Relaxed surfaces of TaNTi (P4/nmm)

Miller indices refer to the conventional cell with roughly a = 3.1 Å, c = 8.4 Å. A slab's termination, or an adsorbate's site, needn't be the most stable one. Unless it was free, the lattice is the bulk crystal's, which may come from another functional.

A (001) slab (2 N, 2 Ta and 2 Ti atoms), relaxed in r2SCAN:
6
Lattice="2.9542 0 0 0 2.9542 0 0 0 21.6227" pbc="T T F"
N 0.739 0.739 7.382
Ti 2.216 2.216 7.537
Ta 0.739 0.739 9.614
Ta 2.216 2.216 12.009
Ti 0.739 0.739 14.086
N 2.216 2.216 14.24

A (001) slab with H added as an adsorbate (1 H, 10 N, 10 Ta and 10 Ti atoms), relaxed in r2SCAN with the first 15 atoms held:
31
Lattice="2.9542 5.9084 0 -5.9084 2.9542 0 0 0 21.6227" pbc="T T F"
N -5.17 3.693 6.132
N -2.216 3.693 6.132
N 0.739 3.693 6.132
N -2.216 6.647 6.132
N 0.739 6.647 6.132
Ti -3.693 2.216 6.287
Ti -0.739 2.216 6.287
Ti -3.693 5.17 6.287
Ti -0.739 5.17 6.287
Ti 2.216 5.17 6.287
Ta -5.17 3.693 8.364
Ta -2.216 3.693 8.364
Ta 0.739 3.693 8.364
Ta -2.216 6.647 8.364
Ta 0.739 6.647 8.364
Ta -0.739 5.17 10.743
Ta -3.692 2.224 10.756
Ta -0.739 2.208 10.756
Ta -3.701 5.171 10.756
Ta 2.224 5.169 10.756
Ti -2.214 3.696 12.828
Ti 0.735 3.695 12.828
Ti -2.212 6.645 12.828
Ti 0.737 6.644 12.828
N -3.687 2.22 12.94
N -0.744 2.211 12.94
N -3.697 5.176 12.94
N 2.22 5.164 12.94
N -0.739 5.17 12.97
Ti -5.17 3.693 13.087
H -5.17 3.693 14.844

A (001) slab with H added as an adsorbate (1 H, 10 N, 10 Ta and 10 Ti atoms), relaxed in r2SCAN with the first 15 atoms held:
31
Lattice="2.9542 5.9084 0 -5.9084 2.9542 0 0 0 21.6227" pbc="T T F"
N -5.17 3.693 6.132
N -2.216 3.693 6.132
N 0.739 3.693 6.132
N -2.216 6.647 6.132
N 0.739 6.647 6.132
Ti -3.693 2.216 6.287
Ti -0.739 2.216 6.287
Ti -3.693 5.17 6.287
Ti -0.739 5.17 6.287
Ti 2.216 5.17 6.287
Ta -5.17 3.693 8.364
Ta -2.216 3.693 8.364
Ta 0.739 3.693 8.364
Ta -2.216 6.647 8.364
Ta 0.739 6.647 8.364
Ta -3.692 5.17 10.642
Ta -3.694 2.234 10.754
Ta -0.72 2.218 10.754
Ta -0.756 5.169 10.754
Ta 2.218 5.153 10.754
Ti -5.182 3.682 12.844
Ti -2.203 3.68 12.844
Ti 0.727 3.707 12.844
Ti 0.739 6.648 12.813
Ti -2.201 6.66 12.844
N -3.706 2.202 12.985
N -0.752 2.231 12.985
N -0.723 5.157 12.985
N 2.231 5.185 12.985
N -3.692 5.171 13.536
H -3.692 5.171 14.568

A (001) slab with OH added as an adsorbate (1 H, 10 N, 1 O, 10 Ta and 10 Ti atoms), relaxed in r2SCAN with the first 15 atoms held:
32
Lattice="2.9542 5.9084 0 -5.9084 2.9542 0 0 0 21.6227" pbc="T T F"
N -5.17 3.693 6.132
N -2.216 3.693 6.132
N 0.739 3.693 6.132
N -2.216 6.647 6.132
N 0.739 6.647 6.132
Ti -3.693 2.216 6.287
Ti -0.739 2.216 6.287
Ti -3.693 5.17 6.287
Ti -0.739 5.17 6.287
Ti 2.216 5.17 6.287
Ta -5.17 3.693 8.364
Ta -2.216 3.693 8.364
Ta 0.739 3.693 8.364
Ta -2.216 6.647 8.364
Ta 0.739 6.647 8.364
Ta -3.673 2.218 10.749
Ta -0.74 2.237 10.749
Ta -0.761 5.169 10.749
Ta 2.214 5.171 10.721
Ta -3.691 5.147 10.757
Ti -5.174 3.688 12.794
Ti 0.74 3.703 12.797
Ti 0.744 6.647 12.798
Ti -2.226 6.651 12.794
N -3.683 2.222 12.907
N -0.753 2.236 12.92
N -3.692 5.162 12.931
N -0.753 5.167 12.907
N 2.214 5.173 12.964
Ti -2.217 3.694 13.271
O -2.241 3.714 15.124
H -2.729 4.217 15.776

A (001) slab (10 N, 10 Ta and 10 Ti atoms), relaxed in r2SCAN with the first 15 atoms held:
30
Lattice="2.9542 5.9084 0 -5.9084 2.9542 0 0 0 21.6227" pbc="T T F"
N -5.17 3.693 6.132
N -2.216 3.693 6.132
N 0.739 3.693 6.132
N -2.216 6.647 6.132
N 0.739 6.647 6.132
Ti -3.693 2.216 6.287
Ti -0.739 2.216 6.287
Ti -3.693 5.17 6.287
Ti -0.739 5.17 6.287
Ti 2.216 5.17 6.287
Ta -5.17 3.693 8.364
Ta -2.216 3.693 8.364
Ta 0.739 3.693 8.364
Ta -2.216 6.647 8.364
Ta 0.739 6.647 8.364
Ta -3.691 2.213 10.755
Ta -0.737 2.213 10.755
Ta -3.692 5.167 10.755
Ta -0.737 5.167 10.755
Ta 2.217 5.167 10.755
Ti -5.168 3.689 12.826
Ti -2.214 3.689 12.825
Ti 0.741 3.689 12.826
Ti -2.213 6.643 12.826
Ti 0.74 6.643 12.826
N -3.691 2.212 12.985
N -0.737 2.212 12.985
N -3.691 5.167 12.985
N -0.737 5.166 12.986
N 2.218 5.166 12.985
